Relaxed crystal structures

MgMnO2 (R-3m), relaxed in r2SCAN:
{"group": "R-3m", "cell": {"a": 3.037, "c": 15.104}, "sites": [["Mg", "3a", 0, 0, 0], ["Mn", "3b", 0, 0, 0.5], ["O", "6c", 0, 0, 0.2552]]}

VO2F (P31), relaxed in r2SCAN:
{"group": "P3_1", "cell": {"a": 5.059, "c": 13.01}, "sites": [["V", "3a", 0.6667, 0.7009, 0.9925], ["V", "3a", 0.0091, 0.2955, 0.1593], ["O", "3a", 0.7388, -0.0201, 0.0974], ["O", "3a", 0.3107, 0.3975, 0.0908], ["F", "3a", 0.903, 0.5659, 0.1022], ["O", "3a", 0.2437, 0.6739, 0.259], ["F", "3a", 0.6653, 0.2553, 0.2672], ["O", "3a", 0.0896, 0.0932, 0.2637]]}

VO2F (C2), relaxed in r2SCAN:
{"group": "C2", "cell": {"a": 8.731, "b": 5.037, "c": 9, "beta": 109.15}, "sites": [["V", "4c", 0.868, 0.94, 0.1266], ["V", "4c", 0.643, 0.0116, 0.3721], ["O", "4c", 0.7911, 0.7044, -0.0032], ["O", "4c", 0.0487, 0.7696, 0.2522], ["O", "4c", 0.7548, 0.8917, 0.2479], ["O", "4c", 0.7894, 0.1717, 0.5028], ["F", "4c", 0.9594, 0.2713, 0.2483], ["F", "2a", 0, 0.0765, 0], ["F", "2b", 0, 0.548, 0.5]]}

VO2F (P1), relaxed in r2SCAN:
{"group": "P1", "cell": {"a": 5.044, "b": 5.073, "c": 9.146, "alpha": 105.51, "beta": 105.38, "gamma": 60.33}, "sites": [["V", "1a", 0.9205, 0.8005, 0.124], ["V", "1a", 0.6553, 0.6235, 0.3732], ["V", "1a", 0.2196, 0.03, 0.8739], ["V", "1a", 0.4186, 0.291, 0.6238], ["O", "1a", 0.1233, 0.4841, 1.0237], ["O", "1a", 0.5528, 0.8999, 0.0298], ["O", "1a", 0.3113, 0.7972, 0.2783], ["O", "1a", 0.2409, 0.7011, 0.781], ["O", "1a", 0.8848, 0.6369, 0.2739], ["O", "1a", 0.3887, 0.1182, 0.7721], ["O", "1a", 0.6554, 0.9478, 0.5279], ["O", "1a", 0.0856, 0.3632, 0.5233], ["F", "1a", 0.7187, 0.226, 0.2897], ["F", "1a", 0.8195, 0.2812, 0.7869], ["F", "1a", 0.9747, 0.0624, 0.0353], ["F", "1a", 0.5001, 0.5396, 0.5398]]}

VO2F (P1), relaxed in r2SCAN:
{"group": "P1", "cell": {"a": 5.237, "b": 5.172, "c": 8.71, "alpha": 106.03, "beta": 105.12, "gamma": 59.74}, "sites": [["V", "1a", 0.928, 0.8485, 0.156], ["V", "1a", 0.7107, 0.5678, 0.3924], ["V", "1a", 0.4341, 0.2919, 0.6286], ["V", "1a", 0.154, 0.0735, 0.8695], ["F", "1a", -0.0838, 0.5766, -0.0317], ["F", "1a", 0.4019, 1.0723, 0.0571], ["F", "1a", 0.8944, 0.0897, 0.0104], ["F", "1a", 0.4272, 0.563, 0.5121], ["O", "1a", 0.2773, 0.7078, 0.2154], ["O", "1a", 0.7835, 0.194, 0.2967], ["O", "1a", 0.8308, 0.6535, 0.258], ["O", "1a", 0.4774, 0.0097, 0.4753], ["O", "1a", -0.0229, 0.5135, 0.5454], ["O", "1a", 0.2817, 0.717, 0.8025], ["O", "1a", 0.7793, 0.1999, 0.7261], ["O", "1a", 0.3113, 0.175, 0.7631]]}

VO2F (P1), relaxed in r2SCAN:
{"group": "P1", "cell": {"a": 5.097, "b": 5.108, "c": 12.922, "alpha": 90.08, "beta": 88.35, "gamma": 120.61}, "sites": [["V", "1a", 0.988, 0.043, 0.0125], ["V", "1a", 0.3722, 0.6963, 0.1803], ["V", "1a", 0.7214, 0.3673, 0.3306], ["V", "1a", 0.0151, 0.0703, 0.5116], ["V", "1a", 0.3803, 0.7251, 0.6805], ["V", "1a", 0.7033, 0.3305, 0.8303], ["O", "1a", 0.0834, 0.3407, 0.0812], ["O", "1a", 0.6662, 0.7753, 0.0763], ["F", "1a", 0.2447, 0.929, 0.0682], ["O", "1a", 0.5624, 0.0262, 0.2439], ["O", "1a", -0.0132, 0.5977, 0.2435], ["O", "1a", 0.4203, 0.4603, 0.2482], ["F", "1a", 0.7302, 0.6627, 0.4134], ["F", "1a", 0.3157, 0.0951, 0.4094], ["O", "1a", 0.9133, 0.2639, 0.4056], ["O", "1a", 0.244, 0.369, 0.5746], ["O", "1a", 0.6784, 0.9443, 0.5781], ["F", "1a", 0.0886, 0.7901, 0.5741], ["O", "1a", 0.4161, 0.0309, 0.7473], ["O", "1a", -0.0105, 0.4484, 0.7421], ["O", "1a", 0.5716, 0.6178, 0.746], ["F", "1a", 0.905, 0.6847, 0.9063], ["F", "1a", 0.3365, 0.2676, 0.9108], ["O", "1a", 0.7697, 0.1194, 0.9105]]}

VO2F (P21/c), relaxed in r2SCAN:
{"group": "P2_1/n", "cell": {"a": 4.701, "b": 4.734, "c": 8.302, "beta": 88.94}, "sites": [["V", "4e", 0.0173, 0.0763, 0.3057], ["O", "4e", 0.3059, 0.2948, 0.315], ["O", "4e", 0.6874, 0.7341, 0.318], ["F", "4e", 0.3349, 0.3151, -0.0048]]}

VO2F (Cc), relaxed in r2SCAN:
{"group": "Cc", "cell": {"a": 4.89, "b": 8.436, "c": 8.86, "beta": 86.82}, "sites": [["V", "4a", 0.055, 0.022, 0.001], ["V", "4a", 0.5511, 0.1727, 0.278], ["O", "4a", 0.2104, 0.1369, 0.1104], ["O", "4a", 0.8308, 0.1568, 0.3625], ["O", "4a", 0.3424, 0.0369, 0.3738], ["O", "4a", 0.9145, 0.8435, 0.375], ["F", "4a", 0.7137, 0.0157, 0.1185], ["F", "4a", 0.1367, 0.8219, 0.1122]]}

VO2F (C2/m), relaxed in r2SCANh:
{"group": "C2/m", "cell": {"a": 6.724, "b": 6.483, "c": 8.211, "beta": 92.49}, "sites": [["V", "4i", 0.0032, 0, 0.1969], ["V", "4i", 0.45, 0, 0.6795], ["O", "4i", 0.2829, 0, 0.8235], ["O", "4i", 0.3185, 0, 0.5116], ["O", "8j", 0.0053, 0.2062, 0.3162], ["F", "4g", 0, 0.1762, 0], ["F", "4i", 0.2858, 0, 0.1822]]}

VO2F (P1), relaxed in r2SCANh:
{"group": "P1", "cell": {"a": 4.852, "b": 4.91, "c": 13.633, "alpha": 78.37, "beta": 99.46, "gamma": 119.59}, "sites": [["V", "1a", 0.682, 0.385, 0.018], ["V", "1a", 0.101, 1.0102, 0.1843], ["V", "1a", 0.4554, 0.6264, 0.3502], ["V", "1a", 0.8713, 0.2359, 0.5165], ["V", "1a", 0.1807, 0.8189, 0.683], ["V", "1a", 0.9126, 0.0173, 0.8494], ["O", "1a", 0.9676, 0.6332, 0.0807], ["O", "1a", 0.3638, 0.269, 0.0815], ["F", "1a", 0.746, 0.0353, 0.0831], ["O", "1a", 0.1388, 0.2686, 0.2464], ["F", "1a", 0.7439, 0.6684, 0.246], ["O", "1a", 0.35, 0.881, 0.248], ["O", "1a", 0.737, 0.8888, 0.4108], ["O", "1a", 0.1388, 0.4968, 0.4153], ["F", "1a", 0.5332, 0.2892, 0.4099], ["O", "1a", 0.9034, 0.5019, 0.5772], ["F", "1a", 0.512, 0.8965, 0.5706], ["O", "1a", 0.1242, 0.1146, 0.5814], ["O", "1a", 0.5069, 0.0286, 0.7436], ["O", "1a", 0.9097, 0.8038, 0.7488], ["F", "1a", 0.1483, 0.4267, 0.7481], ["O", "1a", 0.238, 0.0635, 0.9073], ["F", "1a", 0.8684, 0.3128, 0.9103], ["O", "1a", 0.6433, 0.687, 0.9162]]}

VO2F (P1), relaxed in r2SCANh:
{"group": "P1", "cell": {"a": 4.858, "b": 4.849, "c": 13.378, "alpha": 80.28, "beta": 98.63, "gamma": 119.94}, "sites": [["V", "1a", 0.714, 0.322, 0.022], ["V", "1a", 0.1193, 0.9594, 0.1736], ["V", "1a", 0.4721, 0.6011, 0.354], ["V", "1a", 0.8962, 0.219, 0.5221], ["V", "1a", 0.2739, 0.785, 0.6729], ["V", "1a", 1.0289, 0.1287, 0.8526], ["O", "1a", 0.9677, 0.6313, 0.0871], ["O", "1a", 0.3587, 0.2466, 0.091], ["O", "1a", 0.7397, 0.0244, 0.0858], ["F", "1a", 0.1157, 0.2266, 0.2528], ["F", "1a", 0.7378, 0.6292, 0.2523], ["O", "1a", 0.3624, 0.858, 0.2482], ["O", "1a", 0.7459, 0.8753, 0.4176], ["O", "1a", 0.1491, 0.4829, 0.4168], ["F", "1a", 0.5319, 0.2641, 0.4168], ["O", "1a", 0.9225, 0.5033, 0.5848], ["O", "1a", 0.5331, 0.8727, 0.5885], ["O", "1a", 0.1514, 0.1205, 0.5835], ["F", "1a", 0.5984, 0.0848, 0.7515], ["F", "1a", 1.0028, 0.8394, 0.7531], ["O", "1a", 0.2458, 0.464, 0.7486], ["O", "1a", 0.3405, 0.1294, 0.9168], ["O", "1a", 0.9556, 0.3482, 0.9174], ["F", "1a", 0.7205, 0.7493, 0.9077]]}

VO2F (P1), relaxed in SCAN:
{"group": "P1", "cell": {"a": 4.92, "b": 4.943, "c": 17.67, "alpha": 97.86, "beta": 80.87, "gamma": 118.95}, "sites": [["V", "1a", 0.74, 0.384, 0.001], ["V", "1a", 0.0498, 0.0548, 0.1286], ["V", "1a", 0.3251, 0.7218, 0.2407], ["V", "1a", 0.5634, 0.4549, 0.39], ["V", "1a", 0.9077, 0.2059, 0.5008], ["V", "1a", 0.1898, 0.9055, 0.6248], ["V", "1a", 0.4519, 0.5672, 0.7367], ["V", "1a", 0.0548, 0.9455, 0.8878], ["O", "1a", 0.9769, 0.6328, 0.0613], ["O", "1a", 0.3669, 0.2536, 0.068], ["F", "1a", 0.7517, 0.0226, 0.0729], ["O", "1a", 1.0478, 0.3335, 0.1926], ["O", "1a", 0.6402, 0.7407, 0.1922], ["O", "1a", 0.2356, -0.077, 0.188], ["F", "1a", 0.4988, 0.022, 0.3158], ["F", "1a", 0.8948, 0.6219, 0.3131], ["F", "1a", 0.3134, 0.4423, 0.3155], ["O", "1a", 0.6058, 0.7683, 0.4377], ["O", "1a", 0.2182, 0.1763, 0.4401], ["O", "1a", 0.813, 0.3759, 0.4392], ["O", "1a", 0.0924, 0.4899, 0.5625], ["O", "1a", 0.4961, 0.0884, 0.5638], ["F", "1a", 0.8879, 0.8809, 0.5625], ["O", "1a", 0.1645, 0.1907, 0.6843], ["O", "1a", 0.7598, 0.5764, 0.6874], ["O", "1a", 0.3799, 0.7912, 0.6857], ["F", "1a", 0.6623, 0.8415, 0.8134], ["F", "1a", 0.0694, 0.647, 0.8151], ["F", "1a", 0.3162, 0.2532, 0.8122], ["O", "1a", 0.3366, 0.0064, 0.9322], ["O", "1a", 0.9479, 0.226, 0.9374], ["O", "1a", 0.7328, 0.6283, 0.9425]]}

VO2F (P1), relaxed in r2SCAN:
{"group": "P1", "cell": {"a": 4.968, "b": 4.964, "c": 17.559, "alpha": 89.16, "beta": 88.75, "gamma": 120.07}, "sites": [["V", "1a", 0.701, 0.353, 0.018], ["V", "1a", 0.0336, 0.0814, 0.1297], ["V", "1a", 0.3669, 0.7107, 0.2668], ["V", "1a", 0.6948, 0.4318, 0.3776], ["V", "1a", 0.0508, 0.0917, 0.5171], ["V", "1a", 0.7371, 0.4013, 0.6297], ["V", "1a", 0.3868, 0.7399, 0.7667], ["V", "1a", 0.0647, 1.0443, 0.8784], ["O", "1a", 0.9439, 0.6615, 0.0602], ["O", "1a", 0.344, 0.2922, 0.0677], ["O", "1a", 0.7296, 0.0709, 0.0667], ["O", "1a", 0.0662, 0.3381, 0.1883], ["F", "1a", 0.668, 0.7425, 0.1876], ["F", "1a", 0.2621, 0.9337, 0.1853], ["O", "1a", 0.6053, 0.0167, 0.31], ["O", "1a", 0.0093, 0.6292, 0.3138], ["O", "1a", 0.4065, 0.4253, 0.3143], ["O", "1a", 0.7343, 0.6988, 0.4333], ["F", "1a", 0.3415, 0.0917, 0.4375], ["F", "1a", 0.9551, 0.3033, 0.4342], ["O", "1a", 0.3421, 0.3556, 0.5606], ["O", "1a", 0.7501, 0.1494, 0.5667], ["O", "1a", 0.962, 0.7623, 0.5665], ["O", "1a", 0.0127, 0.4727, 0.6859], ["F", "1a", 0.6079, 0.6798, 0.6852], ["F", "1a", 0.4111, 0.0872, 0.6892], ["O", "1a", 0.6845, 1.0004, 0.8097], ["O", "1a", 0.0895, 0.8101, 0.8125], ["O", "1a", 0.2849, 0.4101, 0.8159], ["O", "1a", 0.346, 0.1158, 0.9343], ["F", "1a", 0.9452, 0.3406, 0.9353], ["F", "1a", 0.7345, 0.7384, 0.9345]]}
